Relaxed crystal structures

HoOsSi (Pnma), relaxed in r2SCAN:
{"group": "Pnma", "cell": {"a": 6.945, "b": 4.286, "c": 7.105}, "sites": [["Ho", "4c", 0.0126, 0.25, 0.1848], ["Os", "4c", 0.3448, 0.25, 0.9342], ["Si", "4c", 0.1945, 0.25, 0.6095]]}

NdOsSi (Pnma), relaxed in r2SCAN:
{"group": "Pnma", "cell": {"a": 7.296, "b": 4.465, "c": 6.959}, "sites": [["Nd", "4c", 0.0244, 0.25, 0.175], ["Os", "4c", 0.3545, 0.25, 0.9279], ["Si", "4c", 0.1856, 0.25, 0.6107]]}

HoTcSi (Pnma), relaxed in r2SCAN:
{"group": "Pnma", "cell": {"a": 7.073, "b": 4.318, "c": 7.067}, "sites": [["Ho", "4c", 0.0126, 0.25, 0.1869], ["Tc", "4c", 0.3461, 0.25, 0.9365], ["Si", "4c", 0.1945, 0.25, 0.6062]]}

ScTcSi (Pnma), relaxed in r2SCAN:
{"group": "Pnma", "cell": {"a": 6.987, "b": 3.415, "c": 8.034}, "sites": [["Sc", "4c", -0.0377, 0.25, 0.1694], ["Tc", "4c", 0.3625, 0.25, 0.9288], ["Si", "4c", 0.2281, 0.25, 0.6293]]}

HoTcSi (Pnma), relaxed in r2SCAN:
{"group": "Pnma", "cell": {"a": 7.185, "b": 3.615, "c": 8.262}, "sites": [["Ho", "4c", -0.0332, 0.25, 0.1715], ["Tc", "4c", 0.3644, 0.25, 0.9319], ["Si", "4c", 0.2182, 0.25, 0.6221]]}

CaRuSi (Pnma), relaxed in r2SCAN:
{"group": "Pnma", "cell": {"a": 7.281, "b": 4.294, "c": 6.828}, "sites": [["Ca", "4c", 0.013, 0.25, 0.174], ["Ru", "4c", 0.356, 0.25, 0.9292], ["Si", "4c", 0.1854, 0.25, 0.6085]]}

ZrRuSi (Pnma), relaxed in PBEsol:
{"group": "Pnma", "cell": {"a": 6.463, "b": 4.06, "c": 7.229}, "sites": [["Zr", "4c", -0.0015, 0.25, 0.1918], ["Ru", "4c", 0.3428, 0.25, 0.9361], ["Si", "4c", 0.2138, 0.25, 0.6127]]}

ThOsSi (Pnma), relaxed in r2SCAN:
{"group": "Pnma", "cell": {"a": 7.401, "b": 4.411, "c": 7.052}, "sites": [["Th", "4c", 0.0194, 0.25, 0.1716], ["Os", "4c", 0.3611, 0.25, 0.9282], ["Si", "4c", 0.1912, 0.25, 0.6107]]}

MgOsSi (Pnma), relaxed in PBEsol:
{"group": "Pnma", "cell": {"a": 6.959, "b": 3.123, "c": 8.119}, "sites": [["Mg", "4c", -0.0164, 0.25, 0.1522], ["Os", "4c", 0.3514, 0.25, 0.9114], ["Si", "4c", 0.1984, 0.25, 0.6337]]}

ErTcSi (Pnma), relaxed in r2SCAN:
{"group": "Pnma", "cell": {"a": 7.159, "b": 3.596, "c": 8.238}, "sites": [["Er", "4c", -0.0335, 0.25, 0.1714], ["Tc", "4c", 0.3638, 0.25, 0.9314], ["Si", "4c", 0.219, 0.25, 0.6228]]}

ThTcSi (Pnma), relaxed in r2SCAN:
{"group": "Pnma", "cell": {"a": 7.333, "b": 4.557, "c": 7.009}, "sites": [["Th", "4c", 0.031, 0.25, 0.1824], ["Tc", "4c", 0.3523, 0.25, 0.9376], ["Si", "4c", 0.1889, 0.25, 0.6109]]}

NdTcSi (Pnma), relaxed in r2SCAN:
{"group": "Pnma", "cell": {"a": 7.38, "b": 4.494, "c": 6.958}, "sites": [["Nd", "4c", 0.0254, 0.25, 0.1798], ["Tc", "4c", 0.3531, 0.25, 0.936], ["Si", "4c", 0.1855, 0.25, 0.6081]]}
